Relaxed structures from a DFT study of an interstitial N2 molecule in amorphous In-Zn oxide (In:Zn = 2:1)

They can include metastable forms and reference structures, such as a clean host or a free molecule. Learned potentials proposed many of the starting structures, and made any amorphous part.

A periodic cell (In48N2O96Zn24), relaxed in r2SCAN:
170
Lattice="13.0828 0 0 0 13.0828 0 0 0 13.0828" pbc="T T T"
In 8.354 7.726 0.061
Zn 9.688 3.719 0.205
O 4.996 11.398 0.168
O 10.484 1.897 0.492
O 0.122 7.851 0.527
O 6.06 8.055 0.542
O 0.303 2.922 0.618
O 3.239 8.802 0.645
O 5.402 1.191 0.684
O 3.024 3.271 0.836
O 11.054 4.988 0.924
O 7.98 12.963 0.862
O 2.326 0.203 1.032
O 8.188 9.693 1.007
O 0.439 11.051 1.037
O 8.036 3.023 1.117
O 10.426 7.877 1.139
In 6.174 10.086 1.163
O 10.711 10.811 1.183
O 5.325 5.503 1.323
Zn 4.227 12.842 1.419
Zn 1.787 1.944 1.611
O 8.11 6.318 1.62
O 1.184 5.373 1.799
In 3.322 5.146 1.944
In 6.944 1.262 2.101
In 7.086 4.517 2.149
In 12.662 4.04 2.245
Zn 0.301 7.121 2.329
Zn 1.783 11.934 2.298
Zn 10.136 1.607 2.369
In 10.108 6.21 2.474
In 5.718 7.305 2.522
In 9.765 9.44 2.496
O 3.442 11.001 2.521
In 12.053 11.554 2.479
In 2.835 8.994 2.688
O 5.192 0.01 3.233
O 11.173 3.033 3.16
O 3.7 7.099 3.21
O 5.947 9.414 3.157
O 11.135 0.125 3.336
O 0.949 2.248 3.392
O 12.117 5.96 3.402
O 0.97 8.534 3.441
O 6.362 2.93 3.488
O 8.585 1.129 3.616
O 3.548 3.915 3.58
O 8.661 10.836 3.684
O 9.072 4.852 3.819
O 6.35 5.798 3.842
O 0.562 12.012 3.805
O 9.422 7.825 3.925
O 11.424 9.972 3.907
In 4.632 11.181 4.214
In 12.863 0.856 4.458
Zn 0.26 9.993 4.479
In 9.538 12.469 4.571
Zn 4.48 1.008 4.689
Zn 2.192 3.125 4.657
In 5.063 4.426 4.814
In 8.083 6.392 4.842
O 3.36 9.446 4.821
In 10.386 3.654 4.944
In 7.406 9.712 4.866
In 7.494 2.186 5.129
In 12.942 6.028 5.319
Zn 10.572 8.83 5.309
In 3.371 7.511 5.539
O 11.497 1.947 5.662
O 6.93 7.904 5.708
O 6.054 11.012 5.709
O 3.409 12.174 5.671
O 1.081 4.237 5.794
O 3.431 2.104 5.899
O 5.971 1.12 5.992
O 3.772 5.58 6.021
O 6.407 3.809 6.266
O 11.574 4.72 6.292
O 1.399 7.018 6.314
O 11.715 7.611 6.296
O 0.628 10.347 6.332
O 10.934 12.215 6.315
O 8.433 12.927 6.343
O 9.046 2.809 6.392
O 9.058 9.584 6.405
O 0.636 0.716 6.452
O 8.808 5.986 6.738
In 2.773 10.373 6.699
In 12.855 2.973 6.958
Zn 12.757 12.003 7.011
In 2.627 0.439 7.077
Zn 0.202 8.495 7.091
In 6.356 12.498 7.122
In 10.169 1.067 7.199
In 2.259 5.21 7.471
In 8.094 7.996 7.513
O 3.592 8.611 7.452
In 5.229 2.463 7.594
N 6.077 6.106 7.568
In 10.823 6.119 7.745
In 9.36 11.288 7.675
In 8.047 4.249 7.784
N 5.093 6.288 8.004
O 4.639 0.407 8.161
O 11.624 2.011 8.442
O 2.532 11.546 8.414
O 1.021 3.73 8.492
O 3.906 3.832 8.548
O 7.032 2.628 8.689
O 7.356 11.53 8.668
O 9.947 4.45 8.82
O 12.589 6.077 8.846
O 6.606 8.455 8.835
O 0.785 8.944 8.805
O 9.532 7.319 8.894
O 9.754 13.018 8.93
O 12.721 12.168 8.984
O 2.009 1.001 9.131
O 10.294 10.186 9.143
O 2.535 6.294 9.341
Zn 2.481 2.795 9.416
In 3.73 8.214 9.496
In 13.047 1.078 9.748
O 7.399 5.231 9.753
In 1.067 10.707 9.801
Zn 10.586 3.004 9.95
Zn 12.946 4.517 9.933
In 3.593 12.723 9.898
In 0.63 7.34 10.117
Zn 6.846 7.033 10.224
In 6.74 10.067 10.162
Zn 8.27 12.907 10.21
In 3.999 5.03 10.426
Zn 9.243 5.428 10.417
O 4.641 9.989 10.38
In 11.107 11.643 10.432
In 10.031 8.528 10.469
In 7.177 3.198 10.716
O 12.315 2.926 10.824
O 4.947 6.884 10.805
O 2.236 8.608 11.084
O 2.682 3.503 11.182
O 12.015 8.065 11.2
O 7.826 8.436 11.221
O 4.59 0.738 11.255
O 7.489 1.237 11.342
O 9.243 3.545 11.35
O 2.382 11.635 11.297
O 12.837 10.843 11.409
O 5.418 3.897 11.549
O 7.327 11.52 11.512
O 0.268 5.622 11.591
O 9.879 12.784 11.648
O 12.996 0.483 11.713
O 9.719 6.609 11.817
O 10.236 9.999 11.892
In 3.563 10.153 12.181
Zn 6.163 13.024 12.264
In 4.254 2.41 12.46
Zn 12.134 1.929 12.589
Zn 0.943 12.24 12.588
Zn 8.934 1.167 12.659
In 1.525 4.379 12.733
In 11.677 6.538 12.659
Zn 4.858 6.731 12.795
Zn 1.929 7.629 12.831
O 3.013 5.995 12.864
In 12.105 9.616 12.92
In 9.001 11.346 12.948

A periodic cell (In48N2O96Zn24), relaxed in HSE06:
170
Lattice="13.0828 0 0 0 13.0828 0 0 0 13.0828" pbc="T T T"
In 8.34 7.701 0.071
Zn 9.677 3.71 0.209
O 5.028 11.373 0.193
O 10.509 1.907 0.464
O 6.048 7.996 0.524
O 5.45 1.183 0.645
O 0.328 2.979 0.607
O 0.085 7.862 0.55
O 3.209 8.889 0.687
O 3.052 3.278 0.835
O 11.042 5 0.931
O 8.073 12.966 0.858
O 8.167 9.685 0.986
O 0.405 11.081 1.025
O 2.348 0.21 1.054
O 10.375 7.858 1.139
O 8.058 3.021 1.2
In 6.148 10.011 1.171
O 10.702 10.783 1.183
O 5.34 5.438 1.355
Zn 4.248 12.85 1.405
Zn 1.786 1.955 1.595
O 8.079 6.298 1.641
O 1.199 5.367 1.877
In 3.333 5.141 1.992
In 6.998 1.227 2.062
In 12.654 4.069 2.227
In 7.074 4.476 2.205
Zn 1.78 11.905 2.268
Zn 10.164 1.604 2.351
Zn 0.328 7.144 2.359
In 10.091 6.207 2.475
In 5.765 7.243 2.512
In 9.744 9.429 2.485
In 12.036 11.535 2.481
O 3.459 11.023 2.586
In 2.943 8.998 2.758
O 5.991 9.298 3.125
O 5.177 0.077 3.207
O 11.193 3.041 3.15
O 3.75 7.075 3.228
O 11.141 0.111 3.332
O 0.961 2.243 3.388
O 12.106 5.982 3.405
O 1.047 8.552 3.444
O 6.301 2.796 3.534
O 8.602 1.119 3.608
O 3.629 3.891 3.616
O 8.67 10.81 3.702
O 9.084 4.849 3.835
O 0.551 12.009 3.783
O 6.382 5.75 3.871
O 9.432 7.81 3.91
O 11.442 9.946 3.88
In 4.527 11.392 4.299
In 12.875 0.853 4.435
Zn 4.708 1.505 4.405
Zn 0.287 10.001 4.471
Zn 2.176 3.163 4.641
In 9.537 12.459 4.555
In 8.113 6.399 4.849
In 7.34 9.719 4.833
In 10.403 3.646 4.932
In 5.043 4.53 4.915
O 3.396 9.455 4.878
In 7.538 2.138 5.152
In 12.901 6.033 5.321
Zn 10.555 8.842 5.29
O 11.509 1.944 5.643
In 3.319 7.55 5.586
O 6.041 11.077 5.644
O 6.976 7.912 5.705
O 3.482 2.162 5.82
O 1.057 4.253 5.787
O 3.278 12.083 5.789
O 5.967 1.136 5.978
O 3.72 5.629 6.061
O 6.414 3.806 6.268
O 11.563 4.712 6.293
O 1.35 7.018 6.319
O 11.677 7.6 6.3
O 0.599 10.323 6.348
O 10.926 12.217 6.308
O 8.432 12.958 6.307
O 0.656 0.741 6.423
O 9.065 2.812 6.381
O 9.044 9.613 6.386
O 8.804 5.987 6.748
In 2.721 10.342 6.79
In 12.855 2.963 6.943
In 2.676 0.541 6.978
Zn 12.761 12.008 7.008
Zn 0.147 8.491 7.119
In 6.336 12.517 7.095
In 10.185 1.057 7.174
In 2.189 5.247 7.477
N 6.051 6.144 7.495
In 8.145 8.021 7.499
O 3.534 8.584 7.521
In 5.256 2.456 7.584
In 9.33 11.3 7.655
In 8.054 4.251 7.776
In 10.824 6.103 7.756
N 5.122 6.323 8.026
O 4.61 0.43 8.137
O 11.634 1.99 8.415
O 1.008 3.743 8.471
O 3.917 3.793 8.528
O 2.539 11.47 8.529
O 7.317 11.536 8.628
O 7.048 2.628 8.675
O 9.938 4.443 8.819
O 6.67 8.458 8.82
O 0.702 8.938 8.845
O 12.583 6.074 8.864
O 9.554 7.317 8.89
O 9.733 13.017 8.889
O 12.703 12.149 8.99
O 1.981 1.024 9.055
O 10.193 10.178 9.151
O 2.531 6.262 9.348
Zn 2.452 2.812 9.415
In 3.69 8.169 9.557
In 13.031 1.053 9.727
O 7.39 5.222 9.727
In 1.062 10.683 9.84
Zn 10.574 2.998 9.932
In 3.511 12.781 9.876
Zn 12.963 4.517 9.952
In 0.6 7.336 10.147
In 6.745 10.052 10.147
Zn 6.836 7.033 10.206
Zn 8.267 12.891 10.184
In 4.057 4.972 10.339
Zn 9.221 5.418 10.419
In 11.085 11.592 10.397
In 10.004 8.507 10.485
O 4.68 9.847 10.457
In 7.189 3.176 10.694
O 12.294 2.918 10.787
O 4.941 6.809 10.804
O 2.199 8.58 11.104
O 4.546 0.736 11.243
O 2.701 3.539 11.177
O 11.989 8.059 11.222
O 7.825 8.416 11.232
O 7.504 1.226 11.324
O 9.223 3.538 11.35
O 2.395 11.62 11.325
O 12.811 10.858 11.409
O 5.436 3.862 11.524
O 7.326 11.516 11.476
O 0.267 5.624 11.619
O 9.891 12.742 11.612
O 0.006 0.543 11.7
O 9.71 6.59 11.826
O 10.234 9.986 11.886
In 3.586 10.166 12.196
Zn 6.152 13.022 12.213
In 4.27 2.411 12.462
Zn 8.986 1.129 12.616
Zn 12.178 1.967 12.569
Zn 0.946 12.249 12.583
In 1.575 4.422 12.746
In 11.663 6.547 12.677
Zn 4.871 6.641 12.792
Zn 1.928 7.681 12.897
In 12.094 9.626 12.916
In 8.991 11.321 12.926
O 3 6.038 12.995
